Relaxed structures from a DFT study of the etch step *Ti + *OH + HCl(g) + H2O(g) → *Ti-Cl + H2O(g) + H2O(g) (HCl turning OH into H2O, with H2O as the proton's relay) on hydroxylated anatase TiO2(001), with 4.7 terminal OH per nm²

They can include metastable forms and reference structures, such as a clean host or a free molecule. Learned potentials proposed many of the starting structures, and made any amorphous part.

A slab (ClH15O79Ti36), relaxed in r2SCAN+rVV10 with the first 63 atoms held:
131
Lattice="11.3252 0 0 0 11.3252 0 0 0 27.5" pbc="T T F"
H 8.209 0.358 6
H 1.219 0.565 6.51
H 5.074 3.08 6.616
O 7.602 0.597 6.709
H 11.316 2.146 6.725
O 0.296 0.587 6.818
O 3.492 0.589 6.821
H 3.692 1.567 6.768
H 7.426 2.144 6.76
O 11.254 3.138 6.788
O 4.137 3.077 6.883
O 7.269 3.125 6.881
O 0.017 5.879 7.621
O 3.733 5.895 7.627
O 7.56 5.909 7.598
O 11.28 9.149 7.622
O 3.805 9.166 7.598
O 7.571 9.197 7.658
Ti 11.31 4.165 8.206
Ti 3.755 10.856 8.22
Ti 7.536 10.867 8.233
Ti 3.772 4.221 8.28
Ti 7.527 4.213 8.252
Ti 11.322 10.812 8.269
Ti -0.001 7.499 8.414
Ti 3.772 7.538 8.405
Ti 7.549 7.511 8.417
O 5.666 11.151 8.643
O 1.909 3.917 8.657
O 9.411 4.004 8.693
O 9.453 11.131 8.65
O 5.644 4.198 8.778
O 5.663 7.532 8.775
O 9.434 7.519 8.785
O 1.884 7.566 8.78
O 1.871 10.9 8.752
O 3.765 3.738 10.233
O 7.541 3.722 10.218
O 11.323 3.737 10.187
O 7.551 11.246 10.197
O 11.315 11.25 10.237
O 3.781 11.277 10.204
O 3.774 7.502 10.328
O 7.546 7.479 10.333
O 11.324 7.494 10.337
Ti 1.874 3.714 10.639
Ti 9.431 3.734 10.633
Ti 5.655 11.305 10.639
Ti 9.438 11.298 10.65
Ti 5.659 3.75 10.664
Ti 1.887 7.501 10.727
Ti 5.658 7.518 10.728
Ti 9.437 7.509 10.728
Ti 1.89 11.271 10.658
O 1.876 1.839 11.058
O 5.665 1.846 11.059
O 9.434 1.844 11.06
O 1.883 5.615 11.093
O 5.657 5.631 11.125
O 9.435 5.617 11.103
O 1.894 9.389 11.119
O 5.66 9.404 11.093
O 9.427 9.398 11.096
O 5.647 11.295 12.628
O 9.432 11.286 12.623
O 1.886 3.723 12.671
O 5.658 3.724 12.692
O 9.427 3.719 12.682
O 1.876 7.514 12.661
O 5.66 7.516 12.697
O 9.432 7.505 12.692
O 1.892 11.292 12.657
Ti 1.88 9.416 13.04
Ti 5.655 9.416 13.031
Ti 9.43 9.406 13.031
Ti 5.658 1.846 13.107
Ti 9.431 1.844 13.087
Ti 1.887 1.866 13.098
Ti 1.878 5.619 13.091
Ti 5.661 5.597 13.124
Ti 9.435 5.585 13.122
O 3.767 9.39 13.435
O 7.543 9.406 13.426
O 11.318 9.39 13.433
O 0.004 1.807 13.518
O 7.546 1.812 13.523
O 3.773 5.608 13.534
O 11.321 5.583 13.539
O 3.764 1.816 13.551
O 7.542 5.609 13.565
O 9.44 1.569 15.02
O 1.888 6.119 14.96
O 1.881 9.415 14.995
O 9.426 9.449 14.98
O 5.656 9.457 14.977
O 5.668 1.629 15.058
O 1.869 1.745 15.099
O 5.632 5.814 15.111
O 9.45 5.837 15.079
Ti 7.541 9.405 15.346
Ti 3.768 9.418 15.352
Ti 11.315 9.409 15.353
Ti 0.004 1.422 15.491
Ti 3.772 1.439 15.531
Ti 7.56 1.393 15.501
Ti 0.018 6.1 15.503
Ti 3.761 6.102 15.482
Ti 7.558 6.057 15.535
O 3.808 7.781 16.129
O 7.527 7.757 16.111
O 11.278 7.794 16.15
O 0.01 11.083 16.112
O 3.757 11.083 16.12
O 7.535 11.052 16.143
O 3.311 4.928 16.82
H 7.699 3.451 16.941
O 0.335 5.018 16.873
O 7.585 4.965 16.948
O 7.664 2.436 16.974
O 3.864 2.459 17.019
O 11.084 2.531 16.952
H 3.675 3.451 16.991
H 0.116 4.045 16.97
H 2.369 4.973 17.08
H 10.238 2.448 17.414
H 7.023 5.126 17.813
H 4.95 2.347 18.169
H 6.536 2.284 18.189
O 5.746 2.405 18.791
H 5.8 3.454 19.078
Cl 5.962 5.158 19.281

A slab (ClH15O79Ti36), relaxed in r2SCAN+rVV10 with the first 63 atoms held:
131
Lattice="11.3252 0 0 0 11.3252 0 0 0 27.5" pbc="T T F"
H 8.209 0.358 6
H 1.219 0.565 6.51
H 5.074 3.08 6.616
O 7.602 0.597 6.709
H 11.316 2.146 6.725
O 0.296 0.587 6.818
O 3.492 0.589 6.821
H 3.692 1.567 6.768
H 7.426 2.144 6.76
O 11.254 3.138 6.788
O 4.137 3.077 6.883
O 7.269 3.125 6.881
O 0.017 5.879 7.621
O 3.733 5.895 7.627
O 7.56 5.909 7.598
O 11.28 9.149 7.622
O 3.805 9.166 7.598
O 7.571 9.197 7.658
Ti 11.31 4.165 8.206
Ti 3.755 10.856 8.22
Ti 7.536 10.867 8.233
Ti 3.772 4.221 8.28
Ti 7.527 4.213 8.252
Ti 11.322 10.812 8.269
Ti -0.001 7.499 8.414
Ti 3.772 7.538 8.405
Ti 7.549 7.511 8.417
O 5.666 11.151 8.643
O 1.909 3.917 8.657
O 9.411 4.004 8.693
O 9.453 11.131 8.65
O 5.644 4.198 8.778
O 5.663 7.532 8.775
O 9.434 7.519 8.785
O 1.884 7.566 8.78
O 1.871 10.9 8.752
O 3.765 3.738 10.233
O 7.541 3.722 10.218
O 11.323 3.737 10.187
O 7.551 11.246 10.197
O 11.315 11.25 10.237
O 3.781 11.277 10.204
O 3.774 7.502 10.328
O 7.546 7.479 10.333
O 11.324 7.494 10.337
Ti 1.874 3.714 10.639
Ti 9.431 3.734 10.633
Ti 5.655 11.305 10.639
Ti 9.438 11.298 10.65
Ti 5.659 3.75 10.664
Ti 1.887 7.501 10.727
Ti 5.658 7.518 10.728
Ti 9.437 7.509 10.728
Ti 1.89 11.271 10.658
O 1.876 1.839 11.058
O 5.665 1.846 11.059
O 9.434 1.844 11.06
O 1.883 5.615 11.093
O 5.657 5.631 11.125
O 9.435 5.617 11.103
O 1.894 9.389 11.119
O 5.66 9.404 11.093
O 9.427 9.398 11.096
O 5.65 11.295 12.626
O 9.427 11.286 12.622
O 1.882 3.723 12.671
O 5.657 3.726 12.692
O 9.429 3.722 12.682
O 1.878 7.513 12.668
O 5.657 7.518 12.695
O 9.434 7.506 12.691
O 1.89 11.293 12.657
Ti 1.88 9.415 13.039
Ti 5.654 9.415 13.03
Ti 9.429 9.407 13.03
Ti 5.657 1.843 13.107
Ti 9.422 1.845 13.085
Ti 1.884 1.862 13.102
Ti 1.879 5.615 13.094
Ti 5.658 5.594 13.121
Ti 9.441 5.587 13.123
O 3.767 9.407 13.431
O 7.542 9.412 13.425
O 11.317 9.4 13.43
O -0.001 1.811 13.519
O 7.545 1.831 13.512
O 3.775 5.619 13.529
O 11.321 5.596 13.54
O 3.764 1.827 13.555
O 7.541 5.63 13.57
O 9.432 1.542 15.016
O 1.892 6.05 14.984
O 1.881 9.398 14.992
O 5.656 9.436 14.976
O 9.426 9.43 14.98
O 5.674 1.589 15.051
O 1.863 1.72 15.097
O 5.633 5.788 15.111
O 9.448 5.814 15.082
Ti 3.768 9.418 15.349
Ti 7.54 9.393 15.345
Ti 11.315 9.4 15.35
Ti 0.002 1.408 15.485
Ti 3.776 1.43 15.534
Ti 7.561 1.372 15.501
Ti 7.555 6.045 15.53
Ti 0.014 6.084 15.518
Ti 3.767 6.096 15.486
O 7.531 7.739 16.11
O 3.806 7.771 16.123
O 11.286 7.779 16.147
O 7.529 11.028 16.148
O 0.009 11.067 16.113
O 3.752 11.065 16.13
O 7.666 2.452 16.941
O 11.053 2.527 16.931
O 0.293 5.026 16.913
O 3.394 4.964 16.889
O 3.865 2.455 16.992
H 3.723 3.449 16.999
H 0.103 4.045 16.986
H 7.674 4.004 16.963
O 7.577 5.005 16.994
H 2.466 5.01 17.186
H 10.168 2.481 17.324
H 6.992 2.318 17.731
H 5.119 2.243 18.264
H 6.795 5.288 18.383
O 5.959 2.237 18.77
H 5.96 3.078 19.258
Cl 6.113 5.369 19.529

A slab (ClH15O79Ti36), relaxed in r2SCAN+rVV10 with the first 63 atoms held:
131
Lattice="11.3252 0 0 0 11.3252 0 0 0 27.5" pbc="T T F"
H 8.209 0.358 6
H 1.219 0.565 6.51
H 5.074 3.08 6.616
O 7.602 0.597 6.709
H 11.316 2.146 6.725
O 0.296 0.587 6.818
O 3.492 0.589 6.821
H 3.692 1.567 6.768
H 7.426 2.144 6.76
O 11.254 3.138 6.788
O 4.137 3.077 6.883
O 7.269 3.125 6.881
O 0.017 5.879 7.621
O 3.733 5.895 7.627
O 7.56 5.909 7.598
O 11.28 9.149 7.622
O 3.805 9.166 7.598
O 7.571 9.197 7.658
Ti 11.31 4.165 8.206
Ti 3.755 10.856 8.22
Ti 7.536 10.867 8.233
Ti 3.772 4.221 8.28
Ti 7.527 4.213 8.252
Ti 11.322 10.812 8.269
Ti -0.001 7.499 8.414
Ti 3.772 7.538 8.405
Ti 7.549 7.511 8.417
O 5.666 11.151 8.643
O 1.909 3.917 8.657
O 9.411 4.004 8.693
O 9.453 11.131 8.65
O 5.644 4.198 8.778
O 5.663 7.532 8.775
O 9.434 7.519 8.785
O 1.884 7.566 8.78
O 1.871 10.9 8.752
O 3.765 3.738 10.233
O 7.541 3.722 10.218
O 11.323 3.737 10.187
O 7.551 11.246 10.197
O 11.315 11.25 10.237
O 3.781 11.277 10.204
O 3.774 7.502 10.328
O 7.546 7.479 10.333
O 11.324 7.494 10.337
Ti 1.874 3.714 10.639
Ti 9.431 3.734 10.633
Ti 5.655 11.305 10.639
Ti 9.438 11.298 10.65
Ti 5.659 3.75 10.664
Ti 1.887 7.501 10.727
Ti 5.658 7.518 10.728
Ti 9.437 7.509 10.728
Ti 1.89 11.271 10.658
O 1.876 1.839 11.058
O 5.665 1.846 11.059
O 9.434 1.844 11.06
O 1.883 5.615 11.093
O 5.657 5.631 11.125
O 9.435 5.617 11.103
O 1.894 9.389 11.119
O 5.66 9.404 11.093
O 9.427 9.398 11.096
O 5.662 11.295 12.624
O 9.442 11.282 12.618
O 1.885 3.726 12.671
O 5.659 3.728 12.693
O 9.426 3.723 12.682
O 1.872 7.515 12.665
O 5.652 7.519 12.696
O 9.425 7.502 12.694
O 1.892 11.294 12.657
Ti 1.881 9.416 13.04
Ti 5.658 9.416 13.031
Ti 9.43 9.405 13.031
Ti 5.682 1.843 13.104
Ti 9.45 1.841 13.085
Ti 1.901 1.863 13.104
Ti 1.861 5.615 13.089
Ti 5.641 5.596 13.12
Ti 9.418 5.583 13.127
O 3.769 9.418 13.434
O 7.545 9.408 13.429
O 11.319 9.395 13.434
O 0.022 1.829 13.521
O 7.566 1.831 13.509
O 3.755 5.626 13.521
O 11.299 5.595 13.545
O 3.783 1.833 13.554
O 7.523 5.625 13.582
O 9.467 1.487 14.995
O 5.695 1.57 15.039
O 1.869 6.077 14.971
O 1.882 9.404 14.994
O 5.659 9.443 14.979
O 9.428 9.419 14.982
O 1.891 1.719 15.095
O 5.6 5.799 15.108
O 9.422 5.779 15.106
Ti 3.771 9.446 15.352
Ti 7.543 9.374 15.351
Ti 11.317 9.391 15.352
Ti 7.584 1.341 15.489
Ti 0.018 1.395 15.494
Ti 3.805 1.455 15.526
Ti 7.523 6.018 15.549
Ti 3.735 6.128 15.472
Ti 11.315 6.075 15.514
O 7.517 7.721 16.115
O 3.799 7.795 16.121
O 11.274 7.77 16.146
O 0.024 11.059 16.12
O 3.762 11.092 16.134
O 7.554 11.01 16.156
O 7.763 2.43 16.893
O 3.944 2.572 16.935
H 3.606 3.52 16.886
H 7.715 3.976 16.921
O 0.302 5.01 16.899
O 3.325 5.02 16.892
O 11.148 2.495 16.962
H 0.111 4.031 16.99
O 7.442 4.942 16.989
H 2.39 5.076 17.169
H 10.452 2.307 17.606
H 7.744 2.144 17.893
H 5.068 3.202 18.051
H 6.195 4.351 18.072
O 5.648 3.753 18.65
H 6.357 3.073 19.145
Cl 7.558 1.987 19.676

A slab (ClH11O77Ti36), relaxed in r2SCAN+rVV10 with the first 63 atoms held:
125
Lattice="11.3252 0 0 0 11.3252 0 0 0 27.5" pbc="T T F"
H 8.209 0.358 6
H 1.219 0.565 6.51
H 5.074 3.08 6.616
O 7.602 0.597 6.709
H 11.316 2.146 6.725
O 0.296 0.587 6.818
O 3.492 0.589 6.821
H 3.692 1.567 6.768
H 7.426 2.144 6.76
O 11.254 3.138 6.788
O 4.137 3.077 6.883
O 7.269 3.125 6.881
O 0.017 5.879 7.621
O 3.733 5.895 7.627
O 7.56 5.909 7.598
O 11.28 9.149 7.622
O 3.805 9.166 7.598
O 7.571 9.197 7.658
Ti 11.31 4.165 8.206
Ti 3.755 10.856 8.22
Ti 7.536 10.867 8.233
Ti 3.772 4.221 8.28
Ti 7.527 4.213 8.252
Ti 11.322 10.812 8.269
Ti -0.001 7.499 8.414
Ti 3.772 7.538 8.405
Ti 7.549 7.511 8.417
O 5.666 11.151 8.643
O 1.909 3.917 8.657
O 9.411 4.004 8.693
O 9.453 11.131 8.65
O 5.644 4.198 8.778
O 5.663 7.532 8.775
O 9.434 7.519 8.785
O 1.884 7.566 8.78
O 1.871 10.9 8.752
O 3.765 3.738 10.233
O 7.541 3.722 10.218
O 11.323 3.737 10.187
O 7.551 11.246 10.197
O 11.315 11.25 10.237
O 3.781 11.277 10.204
O 3.774 7.502 10.328
O 7.546 7.479 10.333
O 11.324 7.494 10.337
Ti 1.874 3.714 10.639
Ti 9.431 3.734 10.633
Ti 5.655 11.305 10.639
Ti 9.438 11.298 10.65
Ti 5.659 3.75 10.664
Ti 1.887 7.501 10.727
Ti 5.658 7.518 10.728
Ti 9.437 7.509 10.728
Ti 1.89 11.271 10.658
O 1.876 1.839 11.058
O 5.665 1.846 11.059
O 9.434 1.844 11.06
O 1.883 5.615 11.093
O 5.657 5.631 11.125
O 9.435 5.617 11.103
O 1.894 9.389 11.119
O 5.66 9.404 11.093
O 9.427 9.398 11.096
O 5.671 11.3 12.621
O 9.431 11.288 12.622
O 1.894 3.728 12.669
O 5.644 3.731 12.69
O 9.433 3.732 12.688
O 1.892 7.499 12.695
O 5.656 7.521 12.699
O 9.434 7.512 12.68
O 1.869 11.292 12.65
Ti 1.875 9.41 13.032
Ti 5.668 9.42 13.022
Ti 9.432 9.412 13.024
Ti 5.653 1.842 13.109
Ti 9.423 1.849 13.094
Ti 1.88 1.852 13.099
Ti 1.889 5.593 13.121
Ti 5.658 5.593 13.115
Ti 9.443 5.6 13.118
O 7.55 9.438 13.42
O 11.317 9.405 13.422
O 3.772 9.465 13.399
O 3.76 1.828 13.538
O 11.321 1.832 13.512
O 7.544 1.852 13.532
O 7.533 5.647 13.543
O 0.01 5.625 13.559
O 3.783 5.66 13.565
O 9.442 1.508 15.011
O 5.657 1.569 15.037
O 9.424 5.887 15.048
O 1.884 9.375 14.975
O 5.659 9.423 14.967
O 9.434 9.375 14.98
O 1.856 1.661 15.069
O 1.912 5.743 15.107
O 5.659 5.694 15.14
Ti 3.772 9.433 15.298
Ti 7.548 9.406 15.341
Ti 11.319 9.366 15.341
Ti 3.77 1.412 15.527
Ti 7.545 1.387 15.512
Ti 11.324 1.369 15.478
Ti -0.001 6.035 15.547
Ti 3.773 6.047 15.54
Ti 7.535 6.054 15.511
O 3.799 7.728 15.998
O 0.017 7.739 16.138
O 7.511 7.733 16.095
O 0.008 11.023 16.108
O 3.74 11.03 16.116
O 7.552 11.014 16.152
O 7.636 2.44 16.917
O 3.794 2.371 16.983
O 11.109 2.447 16.96
H 7.593 3.433 17.011
H 11.271 4.027 17.04
O 7.755 5.004 17.015
O 11.216 5.021 16.984
H 3.792 3.291 17.319
H 10.271 2.3 17.425
H 8.593 5.143 17.48
Cl 3.751 5.232 17.656

A slab (ClH11O77Ti36), relaxed in r2SCAN+rVV10 with the first 63 atoms held:
125
Lattice="11.3252 0 0 0 11.3252 0 0 0 27.5" pbc="T T F"
H 8.209 0.358 6
H 1.219 0.565 6.51
H 5.074 3.08 6.616
O 7.602 0.597 6.709
H 11.316 2.146 6.725
O 0.296 0.587 6.818
O 3.492 0.589 6.821
H 3.692 1.567 6.768
H 7.426 2.144 6.76
O 11.254 3.138 6.788
O 4.137 3.077 6.883
O 7.269 3.125 6.881
O 0.017 5.879 7.621
O 3.733 5.895 7.627
O 7.56 5.909 7.598
O 11.28 9.149 7.622
O 3.805 9.166 7.598
O 7.571 9.197 7.658
Ti 11.31 4.165 8.206
Ti 3.755 10.856 8.22
Ti 7.536 10.867 8.233
Ti 3.772 4.221 8.28
Ti 7.527 4.213 8.252
Ti 11.322 10.812 8.269
Ti -0.001 7.499 8.414
Ti 3.772 7.538 8.405
Ti 7.549 7.511 8.417
O 5.666 11.151 8.643
O 1.909 3.917 8.657
O 9.411 4.004 8.693
O 9.453 11.131 8.65
O 5.644 4.198 8.778
O 5.663 7.532 8.775
O 9.434 7.519 8.785
O 1.884 7.566 8.78
O 1.871 10.9 8.752
O 3.765 3.738 10.233
O 7.541 3.722 10.218
O 11.323 3.737 10.187
O 7.551 11.246 10.197
O 11.315 11.25 10.237
O 3.781 11.277 10.204
O 3.774 7.502 10.328
O 7.546 7.479 10.333
O 11.324 7.494 10.337
Ti 1.874 3.714 10.639
Ti 9.431 3.734 10.633
Ti 5.655 11.305 10.639
Ti 9.438 11.298 10.65
Ti 5.659 3.75 10.664
Ti 1.887 7.501 10.727
Ti 5.658 7.518 10.728
Ti 9.437 7.509 10.728
Ti 1.89 11.271 10.658
O 1.876 1.839 11.058
O 5.665 1.846 11.059
O 9.434 1.844 11.06
O 1.883 5.615 11.093
O 5.657 5.631 11.125
O 9.435 5.617 11.103
O 1.894 9.389 11.119
O 5.66 9.404 11.093
O 9.427 9.398 11.096
O 5.669 11.302 12.625
O 9.432 11.286 12.613
O 1.891 3.728 12.67
O 5.642 3.732 12.69
O 9.434 3.73 12.687
O 1.886 7.501 12.693
O 5.661 7.523 12.697
O 9.43 7.51 12.687
O 1.87 11.293 12.651
Ti 1.873 9.409 13.032
Ti 5.668 9.42 13.021
Ti 9.435 9.407 13.025
Ti 5.653 1.847 13.109
Ti 9.428 1.841 13.084
Ti 1.881 1.854 13.1
Ti 1.885 5.595 13.121
Ti 5.656 5.596 13.118
Ti 9.443 5.591 13.126
O 7.551 9.447 13.423
O 11.316 9.41 13.424
O 3.772 9.463 13.398
O 3.761 1.826 13.542
O 11.322 1.835 13.51
O 7.544 1.856 13.527
O 0.004 5.627 13.565
O 7.534 5.644 13.554
O 3.777 5.661 13.553
O 9.442 1.441 14.982
O 5.665 1.606 15.047
O 1.885 9.375 14.974
O 5.661 9.409 14.968
O 9.432 9.388 14.983
O 1.854 1.672 15.076
O 5.647 5.727 15.12
O 1.914 5.762 15.097
O 9.421 5.833 15.074
Ti 3.771 9.436 15.296
Ti 7.548 9.413 15.34
Ti 11.319 9.373 15.346
Ti 3.77 1.422 15.531
Ti 7.553 1.392 15.499
Ti 11.319 1.369 15.474
Ti 3.771 6.062 15.532
Ti 7.537 6.054 15.523
Ti 0.002 6.034 15.56
O 3.793 7.739 16.009
O 0.006 7.743 16.138
O 7.53 7.727 16.098
O 0.023 11.022 16.118
O 3.75 11.039 16.109
O 7.533 11.02 16.149
O 7.747 2.469 16.882
O 10.996 2.475 16.909
O 3.792 2.369 16.997
H 7.63 3.455 17.006
O 11.306 5.036 17.005
H 11.296 4.042 17.057
O 7.583 5.018 17.054
H 10.075 2.433 17.215
H 3.794 3.293 17.319
Cl 3.756 5.235 17.645
H 8.068 5.341 17.821

A slab (ClH11O77Ti36), relaxed in r2SCAN+rVV10 with the first 63 atoms held:
125
Lattice="11.3252 0 0 0 11.3252 0 0 0 27.5" pbc="T T F"
H 8.209 0.358 6
H 1.219 0.565 6.51
H 5.074 3.08 6.616
O 7.602 0.597 6.709
H 11.316 2.146 6.725
O 0.296 0.587 6.818
O 3.492 0.589 6.821
H 3.692 1.567 6.768
H 7.426 2.144 6.76
O 11.254 3.138 6.788
O 4.137 3.077 6.883
O 7.269 3.125 6.881
O 0.017 5.879 7.621
O 3.733 5.895 7.627
O 7.56 5.909 7.598
O 11.28 9.149 7.622
O 3.805 9.166 7.598
O 7.571 9.197 7.658
Ti 11.31 4.165 8.206
Ti 3.755 10.856 8.22
Ti 7.536 10.867 8.233
Ti 3.772 4.221 8.28
Ti 7.527 4.213 8.252
Ti 11.322 10.812 8.269
Ti -0.001 7.499 8.414
Ti 3.772 7.538 8.405
Ti 7.549 7.511 8.417
O 5.666 11.151 8.643
O 1.909 3.917 8.657
O 9.411 4.004 8.693
O 9.453 11.131 8.65
O 5.644 4.198 8.778
O 5.663 7.532 8.775
O 9.434 7.519 8.785
O 1.884 7.566 8.78
O 1.871 10.9 8.752
O 3.765 3.738 10.233
O 7.541 3.722 10.218
O 11.323 3.737 10.187
O 7.551 11.246 10.197
O 11.315 11.25 10.237
O 3.781 11.277 10.204
O 3.774 7.502 10.328
O 7.546 7.479 10.333
O 11.324 7.494 10.337
Ti 1.874 3.714 10.639
Ti 9.431 3.734 10.633
Ti 5.655 11.305 10.639
Ti 9.438 11.298 10.65
Ti 5.659 3.75 10.664
Ti 1.887 7.501 10.727
Ti 5.658 7.518 10.728
Ti 9.437 7.509 10.728
Ti 1.89 11.271 10.658
O 1.876 1.839 11.058
O 5.665 1.846 11.059
O 9.434 1.844 11.06
O 1.883 5.615 11.093
O 5.657 5.631 11.125
O 9.435 5.617 11.103
O 1.894 9.389 11.119
O 5.66 9.404 11.093
O 9.427 9.398 11.096
O 1.877 11.289 12.64
O 5.674 11.296 12.615
O 9.436 11.291 12.622
O 1.887 3.735 12.672
O 5.657 3.742 12.69
O 9.429 3.739 12.684
O 1.889 7.503 12.692
O 5.666 7.519 12.698
O 9.429 7.509 12.69
Ti 1.879 9.411 13.033
Ti 5.673 9.421 13.023
Ti 9.437 9.412 13.027
Ti 1.882 1.842 13.105
Ti 5.662 1.841 13.101
Ti 9.434 1.844 13.104
Ti 1.881 5.589 13.107
Ti 5.659 5.594 13.119
Ti 9.431 5.587 13.116
O 3.778 9.482 13.405
O 7.555 9.466 13.425
O 11.321 9.451 13.425
O 3.772 1.864 13.519
O 7.547 1.874 13.527
O 11.321 1.872 13.53
O 11.321 5.659 13.542
O 3.777 5.677 13.56
O 7.537 5.664 13.577
O 1.887 1.525 15.018
O 5.658 1.477 14.999
O 9.432 1.476 15.003
O 1.89 9.343 14.977
O 9.438 9.329 14.98
O 5.667 9.354 14.97
O 1.892 5.73 15.095
O 9.442 5.744 15.114
O 5.638 5.664 15.154
Ti 0 9.386 15.344
Ti 3.779 9.41 15.303
Ti 7.554 9.384 15.344
Ti 3.774 1.373 15.494
Ti 7.546 1.364 15.498
Ti 11.318 1.373 15.503
Ti 3.763 6.026 15.527
Ti 11.31 6.031 15.522
Ti 7.529 6.011 15.553
O 3.792 7.694 16.005
O 0.025 7.699 16.103
O 7.543 7.681 16.101
O 0.006 10.985 16.146
O 3.768 10.992 16.131
O 7.551 10.974 16.152
O 3.812 2.389 16.907
O 7.533 2.445 16.859
O 11.278 2.448 16.875
H 7.534 3.429 17.027
H 11.268 3.437 17.002
O 0.071 5.006 17.063
O 7.597 4.994 17.095
H 3.748 3.29 17.281
H 0.872 5.133 17.595
Cl 3.543 5.219 17.677
H 8.167 5.262 17.824

A slab (ClH11O77Ti36), relaxed in r2SCAN+rVV10 with the first 63 atoms held:
125
Lattice="11.3252 0 0 0 11.3252 0 0 0 27.5" pbc="T T F"
H 8.209 0.358 6
H 1.219 0.565 6.51
H 5.074 3.08 6.616
O 7.602 0.597 6.709
H 11.316 2.146 6.725
O 0.296 0.587 6.818
O 3.492 0.589 6.821
H 3.692 1.567 6.768
H 7.426 2.144 6.76
O 11.254 3.138 6.788
O 4.137 3.077 6.883
O 7.269 3.125 6.881
O 0.017 5.879 7.621
O 3.733 5.895 7.627
O 7.56 5.909 7.598
O 11.28 9.149 7.622
O 3.805 9.166 7.598
O 7.571 9.197 7.658
Ti 11.31 4.165 8.206
Ti 3.755 10.856 8.22
Ti 7.536 10.867 8.233
Ti 3.772 4.221 8.28
Ti 7.527 4.213 8.252
Ti 11.322 10.812 8.269
Ti -0.001 7.499 8.414
Ti 3.772 7.538 8.405
Ti 7.549 7.511 8.417
O 9.453 11.131 8.65
O 5.666 11.151 8.643
O 1.91 3.917 8.657
O 9.411 4.004 8.693
O 5.644 4.198 8.778
O 5.663 7.532 8.775
O 9.434 7.519 8.785
O 1.884 7.566 8.78
O 1.871 10.9 8.752
O 3.765 3.738 10.233
O 7.541 3.722 10.218
O 11.323 3.737 10.187
O 7.551 11.246 10.197
O 11.315 11.25 10.237
O 3.781 11.277 10.204
O 3.774 7.502 10.328
O 7.546 7.479 10.333
O 11.324 7.494 10.337
Ti 1.874 3.714 10.639
Ti 9.431 3.734 10.633
Ti 5.655 11.305 10.639
Ti 9.438 11.298 10.65
Ti 5.659 3.75 10.664
Ti 1.887 7.501 10.727
Ti 5.658 7.518 10.728
Ti 9.437 7.51 10.728
Ti 1.89 11.271 10.658
O 1.876 1.839 11.058
O 5.665 1.846 11.06
O 9.434 1.844 11.06
O 1.883 5.615 11.093
O 5.657 5.632 11.125
O 9.435 5.617 11.103
O 1.894 9.389 11.119
O 5.66 9.404 11.093
O 9.427 9.398 11.096
O 1.86 11.291 12.647
O 5.673 11.294 12.612
O 9.437 11.296 12.639
O 1.876 3.717 12.671
O 5.655 3.724 12.693
O 9.434 3.728 12.681
O 1.89 7.501 12.693
O 5.656 7.521 12.698
O 9.427 7.512 12.679
Ti 1.873 9.404 13.031
Ti 5.669 9.415 13.021
Ti 9.431 9.417 13.025
Ti 1.878 1.846 13.104
Ti 5.657 1.839 13.09
Ti 9.433 1.872 13.095
Ti 1.879 5.59 13.115
Ti 5.661 5.595 13.126
Ti 9.429 5.612 13.127
O 7.55 9.4 13.421
O 11.316 9.376 13.422
O 3.771 9.451 13.399
O 3.763 1.821 13.522
O 7.556 1.816 13.522
O 11.307 1.813 13.548
O 3.772 5.642 13.542
O 0.005 5.613 13.553
O 7.534 5.617 13.563
O 5.664 1.526 15.009
O 9.435 5.929 15.038
O 1.881 9.441 14.976
O 9.435 9.417 14.982
O 5.659 9.475 14.968
O 1.877 1.654 15.066
O 9.422 1.731 15.106
O 1.911 5.792 15.08
O 5.629 5.775 15.106
Ti 7.547 9.403 15.344
Ti 11.319 9.387 15.339
Ti 3.773 9.453 15.298
Ti 3.774 1.409 15.506
Ti 7.549 1.406 15.495
Ti 11.313 1.419 15.523
Ti 3.771 6.086 15.507
Ti 11.321 6.054 15.536
Ti 7.55 6.064 15.55
O 3.782 7.767 16.003
O 0.032 7.777 16.13
O 7.503 7.785 16.13
O 3.743 11.053 16.137
O 7.577 11.065 16.121
O 11.319 11.078 16.101
O 11.274 5.012 16.932
O 3.917 2.382 16.978
O 7.268 2.496 16.953
O 7.629 5.05 16.971
O 0.039 2.443 17.058
H 11.284 4.026 17.069
H 7.585 4.06 17.055
H 3.797 3.324 17.23
H 6.372 2.448 17.322
Cl 3.705 5.232 17.614
H 0.519 2.118 17.827
